Relaxed structures from a DFT study of CH2C adsorbed on Al-terminated θ-CuAl2(001)

They can include metastable forms and reference structures, such as a clean host or a free molecule. Learned potentials proposed many of the starting structures, and made any amorphous part.

A slab (Al64C2Cu24H2), relaxed in rev-vdW-DF2 with the first 48 atoms held:
92
Lattice="12.0884 0 0 0 12.0884 0 0 0 22.5" pbc="T T F"
Al 3.979 0.957 6
Al 10.023 0.957 6
Al 0.957 2.065 6
Al 7.001 2.065 6
Al 5.088 3.979 6
Al 11.132 3.979 6
Al 2.065 5.088 6
Al 8.11 5.088 6
Al 3.979 7.001 6
Al 10.023 7.001 6
Al 0.957 8.11 6
Al 7.001 8.11 6
Al 5.088 10.023 6
Al 11.132 10.023 6
Al 2.065 11.132 6
Al 8.11 11.132 6
Cu 0 0 7.218
Cu 6.044 0 7.218
Cu 3.022 3.022 7.218
Cu 9.066 3.022 7.218
Cu 0 6.044 7.218
Cu 6.044 6.044 7.218
Cu 3.022 9.066 7.218
Cu 9.066 9.066 7.218
Al 2.065 0.957 8.435
Al 8.11 0.957 8.435
Al 5.088 2.065 8.435
Al 11.132 2.065 8.435
Al 0.957 3.979 8.435
Al 7.001 3.979 8.435
Al 3.979 5.088 8.435
Al 10.023 5.088 8.435
Al 2.065 7.001 8.435
Al 8.11 7.001 8.435
Al 5.088 8.11 8.435
Al 11.132 8.11 8.435
Al 0.957 10.023 8.435
Al 7.001 10.023 8.435
Al 3.979 11.132 8.435
Al 10.023 11.132 8.435
Cu 0 0 9.653
Cu 6.044 0 9.653
Cu 3.022 3.022 9.653
Cu 9.066 3.022 9.653
Cu 0 6.044 9.653
Cu 6.044 6.044 9.653
Cu 3.022 9.066 9.653
Cu 9.066 9.066 9.653
Al 10.017 0.953 10.822
Al 0.954 2.06 10.795
Al 6.982 2.072 10.793
Al 5.094 3.96 10.79
Al 11.142 3.958 10.824
Al 2.089 5.104 10.809
Al 8.111 5.088 10.845
Al 3.977 6.995 10.822
Al 10.009 6.986 10.809
Al 0.948 8.117 10.83
Al 6.98 8.119 10.823
Al 5.083 10.02 10.798
Al 11.139 10.014 10.828
Al 2.097 11.166 10.85
Al 8.124 11.154 10.811
Al 3.981 0.961 10.891
Cu 6.045 0.007 12.093
Cu 3.024 3.024 12.088
Cu 9.031 3.029 12.147
Cu 0.013 6.03 12.122
Cu 6.051 6.01 12.144
Cu 3.004 9.072 12.143
Cu 9.05 9.078 12.119
Cu 0.005 12.071 12.141
Al 8.084 0.948 13.131
Al 11.14 2.092 13.111
Al 6.798 3.778 13.058
Al 0.937 3.942 13.094
Al 3.981 5.049 13.137
Al 9.999 5.129 13.105
Al 2.133 6.925 13.098
Al 8.146 6.981 13.105
Al 5.114 8.121 13.113
Al 11.112 8.092 13.125
Al 0.869 9.939 13.099
Al 6.958 10.006 13.095
Al 9.956 11.187 13.101
Al 1.9 1.091 13.203
Al 4.071 11.009 13.177
Al 4.907 1.895 13.367
C 3.378 0.388 14.325
C 4.106 1.095 15.288
H 4.988 0.663 15.782
H 3.688 1.972 15.801

A slab (Al64C2Cu24H2), relaxed in rev-vdW-DF2 with the first 48 atoms held:
92
Lattice="12.0884 0 0 0 12.0884 0 0 0 22.5" pbc="T T F"
Al 3.979 0.957 6
Al 10.023 0.957 6
Al 0.957 2.065 6
Al 7.001 2.065 6
Al 5.088 3.979 6
Al 11.132 3.979 6
Al 2.065 5.088 6
Al 8.11 5.088 6
Al 3.979 7.001 6
Al 10.023 7.001 6
Al 0.957 8.11 6
Al 7.001 8.11 6
Al 5.088 10.023 6
Al 11.132 10.023 6
Al 2.065 11.132 6
Al 8.11 11.132 6
Cu 0 0 7.218
Cu 6.044 0 7.218
Cu 3.022 3.022 7.218
Cu 9.066 3.022 7.218
Cu 0 6.044 7.218
Cu 6.044 6.044 7.218
Cu 3.022 9.066 7.218
Cu 9.066 9.066 7.218
Al 2.065 0.957 8.435
Al 8.11 0.957 8.435
Al 5.088 2.065 8.435
Al 11.132 2.065 8.435
Al 0.957 3.979 8.435
Al 7.001 3.979 8.435
Al 3.979 5.088 8.435
Al 10.023 5.088 8.435
Al 2.065 7.001 8.435
Al 8.11 7.001 8.435
Al 5.088 8.11 8.435
Al 11.132 8.11 8.435
Al 0.957 10.023 8.435
Al 7.001 10.023 8.435
Al 3.979 11.132 8.435
Al 10.023 11.132 8.435
Cu 0 0 9.653
Cu 6.044 0 9.653
Cu 3.022 3.022 9.653
Cu 9.066 3.022 9.653
Cu 0 6.044 9.653
Cu 6.044 6.044 9.653
Cu 3.022 9.066 9.653
Cu 9.066 9.066 9.653
Al 10.005 0.927 10.805
Al 0.957 2.081 10.823
Al 7.005 2.084 10.786
Al 5.116 3.977 10.788
Al 11.141 3.978 10.79
Al 2.077 5.096 10.816
Al 3.976 6.983 10.813
Al 9.997 6.96 10.826
Al 0.947 8.115 10.82
Al 7.002 8.113 10.815
Al 5.106 10.018 10.816
Al 11.136 10.011 10.83
Al 8.109 11.128 10.828
Al 2.088 11.153 10.808
Al 3.996 0.968 10.869
Al 8.098 5.069 10.869
Cu 6.038 0.037 12.144
Cu 12.082 0.004 12.123
Cu 9.088 2.995 12.081
Cu 6.058 6.037 12.098
Cu 12.061 6.035 12.141
Cu 3.033 9.055 12.113
Cu 3.094 3.015 12.154
Cu 9.069 9.033 12.158
Al 2.095 0.922 13.112
Al 8.114 0.966 13.13
Al 11.176 2.082 13.095
Al 5.384 2.335 13.068
Al 0.99 3.947 13.111
Al 3.979 5.134 13.109
Al 8.164 6.948 13.108
Al 2.093 6.964 13.106
Al 5.119 8.114 13.107
Al 11.223 8.184 13.077
Al 0.978 10.033 13.123
Al 6.954 9.998 13.116
Al 3.946 11.147 13.108
Al 9.963 11.184 13.103
Al 10.284 4.789 13.318
Al 7.282 4.215 13.439
C 8.558 5.456 14.369
C 9.577 5.254 15.326
H 10.216 6.078 15.675
H 9.58 4.373 15.981

A slab (Al64C2Cu24H2), relaxed in rev-vdW-DF2 with the first 48 atoms held:
92
Lattice="12.0884 0 0 0 12.0884 0 0 0 22.5" pbc="T T F"
Al 3.979 0.957 6
Al 10.023 0.957 6
Al 0.957 2.065 6
Al 7.001 2.065 6
Al 5.088 3.979 6
Al 11.132 3.979 6
Al 2.065 5.088 6
Al 8.11 5.088 6
Al 3.979 7.001 6
Al 10.023 7.001 6
Al 0.957 8.11 6
Al 7.001 8.11 6
Al 5.088 10.023 6
Al 11.132 10.023 6
Al 2.065 11.132 6
Al 8.11 11.132 6
Cu 0 0 7.218
Cu 6.044 0 7.218
Cu 3.022 3.022 7.218
Cu 9.066 3.022 7.218
Cu 0 6.044 7.218
Cu 6.044 6.044 7.218
Cu 3.022 9.066 7.218
Cu 9.066 9.066 7.218
Al 2.065 0.957 8.435
Al 8.11 0.957 8.435
Al 5.088 2.065 8.435
Al 11.132 2.065 8.435
Al 0.957 3.979 8.435
Al 7.001 3.979 8.435
Al 3.979 5.088 8.435
Al 10.023 5.088 8.435
Al 2.065 7.001 8.435
Al 8.11 7.001 8.435
Al 5.088 8.11 8.435
Al 11.132 8.11 8.435
Al 0.957 10.023 8.435
Al 7.001 10.023 8.435
Al 3.979 11.132 8.435
Al 10.023 11.132 8.435
Cu 0 0 9.653
Cu 6.044 0 9.653
Cu 3.022 3.022 9.653
Cu 9.066 3.022 9.653
Cu 0 6.044 9.653
Cu 6.044 6.044 9.653
Cu 3.022 9.066 9.653
Cu 9.066 9.066 9.653
Al 10.019 0.941 10.817
Al 3.995 0.973 10.814
Al 0.95 2.082 10.814
Al 11.138 3.963 10.814
Al 2.07 5.103 10.818
Al 8.093 5.071 10.815
Al 3.963 6.996 10.818
Al 9.993 6.971 10.822
Al 0.944 8.122 10.813
Al 6.985 8.116 10.814
Al 5.104 10.016 10.814
Al 11.144 10.011 10.813
Al 8.125 11.136 10.817
Al 2.095 11.161 10.822
Al 6.981 2.085 10.863
Al 5.107 3.959 10.863
Cu 0.018 0.004 12.124
Cu 6.064 0.006 12.121
Cu 3.028 3.042 12.121
Cu 9.06 3.002 12.121
Cu 6.024 6.038 12.121
Cu 12.07 6.041 12.124
Cu 9.063 9.048 12.124
Cu 3.026 9.084 12.124
Al 2.103 0.947 13.105
Al 8.19 0.876 13.092
Al 11.166 2.088 13.108
Al 0.922 3.956 13.108
Al 9.985 5.097 13.105
Al 3.898 5.168 13.093
Al 2.054 7.012 13.119
Al 8.119 6.963 13.105
Al 5.11 8.144 13.108
Al 11.163 8.141 13.092
Al 0.926 9.992 13.092
Al 6.978 9.989 13.108
Al 10.034 11.121 13.119
Al 3.969 11.169 13.105
Al 4.967 1.945 13.214
Al 7.122 4.101 13.216
C 6.045 3.021 14.48
C 6.047 3.017 15.828
H 5.396 2.362 16.424
H 6.7 3.667 16.426

A slab (Al64C2Cu24H2), relaxed in rev-vdW-DF2 with the first 48 atoms held:
92
Lattice="12.0884 0 0 0 12.0884 0 0 0 22.5" pbc="T T F"
Al 3.979 0.957 6
Al 10.023 0.957 6
Al 0.957 2.065 6
Al 7.001 2.065 6
Al 5.088 3.979 6
Al 11.132 3.979 6
Al 2.065 5.088 6
Al 8.11 5.088 6
Al 3.979 7.001 6
Al 10.023 7.001 6
Al 0.957 8.11 6
Al 7.001 8.11 6
Al 5.088 10.023 6
Al 11.132 10.023 6
Al 2.065 11.132 6
Al 8.11 11.132 6
Cu 0 0 7.218
Cu 6.044 0 7.218
Cu 3.022 3.022 7.218
Cu 9.066 3.022 7.218
Cu 0 6.044 7.218
Cu 6.044 6.044 7.218
Cu 3.022 9.066 7.218
Cu 9.066 9.066 7.218
Al 2.065 0.957 8.435
Al 8.11 0.957 8.435
Al 5.088 2.065 8.435
Al 11.132 2.065 8.435
Al 0.957 3.979 8.435
Al 7.001 3.979 8.435
Al 3.979 5.088 8.435
Al 10.023 5.088 8.435
Al 2.065 7.001 8.435
Al 8.11 7.001 8.435
Al 5.088 8.11 8.435
Al 11.132 8.11 8.435
Al 0.957 10.023 8.435
Al 7.001 10.023 8.435
Al 3.979 11.132 8.435
Al 10.023 11.132 8.435
Cu 0 0 9.653
Cu 6.044 0 9.653
Cu 3.022 3.022 9.653
Cu 9.066 3.022 9.653
Cu 0 6.044 9.653
Cu 6.044 6.044 9.653
Cu 3.022 9.066 9.653
Cu 9.066 9.066 9.653
Al 6.968 2.095 10.742
Al 11.162 9.99 10.742
Al 3.956 0.948 10.807
Al 0.933 2.064 10.787
Al 5.074 3.992 10.822
Al 11.13 3.955 10.787
Al 8.118 5.088 10.826
Al 10.014 6.979 10.807
Al 0.97 8.096 10.822
Al 7.004 8.128 10.77
Al 5.106 10.026 10.77
Al 2.066 11.14 10.826
Al 10.031 0.965 10.893
Al 2.068 5.09 10.859
Al 3.997 7.019 10.887
Al 8.106 11.128 10.863
Cu 12.073 0.018 12.129
Cu 2.976 3.035 12.142
Cu 9.085 3.007 12.129
Cu 0.013 5.998 12.142
Cu 9.036 9.055 12.106
Cu 6.033 12.058 12.106
Cu 6.048 6.114 12.165
Cu 3.092 9.07 12.164
Al 2.042 0.958 13.138
Al 7.946 1.097 13.075
Al 5.082 2.08 13.094
Al 0.663 3.685 13.062
Al 6.946 3.961 13.093
Al 3.954 5.122 13.131
Al 10.024 5.065 13.138
Al 8.187 6.949 13.104
Al 2.099 6.976 13.131
Al 11.147 8.104 13.094
Al 5.545 8.566 13.09
Al 0.938 9.969 13.093
Al 10.16 10.972 13.072
Al 3.927 11.21 13.104
Al 10.839 1.774 13.629
Al 7.532 10.555 13.706
C 8.943 11.967 14.288
C 9.811 0.744 15.172
H 10.544 0.207 15.798
H 9.277 1.476 15.801
